Relaxed structures: β-Al0.75In0.25GaO3/β-Al1.5In0.5O3 on β-Al0.75In0.25GaO3(−201)

Each layer is strained to the substrate's lattice, and an alloy is one ordered cell. In a superlattice, the layers' middles were held while the interfaces relaxed.

Bulk beta-Al1.5In0.5O3, strained in its (-201) plane (Al1.5In0.5O3), relaxed in r2SCAN:
{"group": "P2/m", "cell": {"a": 5.803, "b": 3.037, "c": 12.255, "beta": 103.46}, "sites": [["Al", "2m", 0.2105, 0, 0.9151], ["Al", "2n", 0.202, 0.5, 0.402], ["Al", "2n", 0.2976, 0.5, 0.1455], ["In", "2m", 0.3286, 0, 0.6615], ["O", "2m", 0.0995, 0, 0.1473], ["O", "2m", 0.2554, 0, 0.4792], ["O", "2m", 0.4524, 0, 0.8438], ["O", "2n", 0.0913, 0.5, 0.6683], ["O", "2n", 0.2524, 0.5, 0.9913], ["O", "2n", 0.398, 0.5, 0.3107]]}

A superlattice of the two layers (27 Al, 12 Ga, 9 In and 72 O atoms), relaxed in r2SCAN:
120
Lattice="14.7882 0 0 0 3.037 0 5.9304 0 28.0396" pbc="T T T"
O 13.187 0 0.891
O 3.092 0 1.023
O 10.985 1.518 0.984
O 0.833 1.518 1.245
O 5.654 1.518 1.153
O 8.178 0 1.328
Ga 14.774 0 1.807
Ga 7.304 1.518 1.852
Ga 11.101 1.518 2.832
Ga 3.374 0 2.879
O 10.184 0 3.321
O 2.517 1.518 3.483
O 5.011 0 3.736
O 14.955 0 3.679
O 7.327 1.518 3.681
O 12.681 1.518 3.719
In 8.517 0 4.657
Al 13.325 0 4.676
Al 1.107 1.518 4.658
Al 5.663 1.518 4.691
O 14.25 1.518 5.619
O 1.745 0 5.653
O 6.591 0 5.706
O 9.276 1.518 5.844
O 11.878 0 5.88
O 4.267 1.518 5.891
Ga 10.984 1.518 6.428
Ga 3.408 0 6.467
Ga 14.54 1.518 7.465
Ga 6.842 0 7.565
O 13.671 0 8.029
O 5.98 1.518 8.15
O 3.631 0 8.34
O 10.841 1.518 8.285
O 8.477 0 8.413
O 16.132 1.518 8.372
Al 1.99 0 9.324
In 11.99 0 9.342
Al 4.588 1.518 9.345
Al 9.142 1.518 9.333
O 5.227 0 10.339
O 2.936 1.518 10.292
O 10.067 0 10.38
O 12.754 1.518 10.526
O 15.342 0 10.551
O 7.734 1.518 10.57
Ga 14.46 1.518 11.127
Ga 6.891 0 11.181
Ga 3.207 1.518 12.147
Ga 10.313 0 12.253
O 17.119 0 12.688
O 9.438 1.518 12.809
O 14.314 1.518 12.987
O 7.086 0 13.063
O 11.948 0 13.123
O 4.778 1.518 13.099
Al 5.434 0 14.038
In 15.465 0 14.033
Al 12.614 1.518 14.048
Al 8.085 1.518 14.065
O 8.801 0 14.992
O 6.387 1.518 15.025
O 13.555 0 15.117
O 16.295 1.518 15.168
O 3.949 0 15.283
O 11.178 1.518 15.25
Al 10.419 0 15.779
Al 17.909 1.518 15.783
Al 6.496 1.518 16.805
Al 13.796 0 16.917
O 5.749 0 17.336
O 13.047 1.518 17.423
O 8.079 1.518 17.512
O 10.724 0 17.579
O 17.73 1.518 17.575
O 15.358 0 17.774
In 4.046 0 18.659
In 8.846 0 18.689
Al 11.674 1.518 18.654
Al 16.029 1.518 18.694
O 12.339 0 19.598
O 10.02 1.518 19.731
O 16.966 0 19.785
O 4.807 1.518 19.833
O 14.646 1.518 19.947
O 7.166 0 20.075
Al 13.899 0 20.464
Al 6.371 1.518 20.546
Al 9.971 1.518 21.501
Al 17.232 0 21.584
O 9.176 0 21.973
O 16.485 1.518 22.1
O 11.535 1.518 22.215
O 14.165 0 22.263
O 6.322 1.518 22.317
O 18.791 0 22.449
In 7.479 0 23.318
Al 15.101 1.518 23.315
In 12.296 0 23.389
Al 19.457 1.518 23.394
O 15.765 0 24.26
O 13.452 1.518 24.402
O 5.607 0 24.453
O 8.238 1.518 24.493
O 18.078 1.518 24.61
O 10.606 0 24.743
Al 17.325 0 25.103
Al 9.804 1.518 25.192
Al 5.875 0 26.239
Al 13.424 1.518 26.168
O 12.63 0 26.654
O 15.001 1.518 26.845
O 19.925 1.518 26.772
O 17.611 0 26.893
O 9.752 1.518 26.958
O 7.436 0 27.085
Al 18.513 1.518 27.942
In 10.906 0 27.966
In 15.752 0 28.031
Al 8.099 1.518 28.023
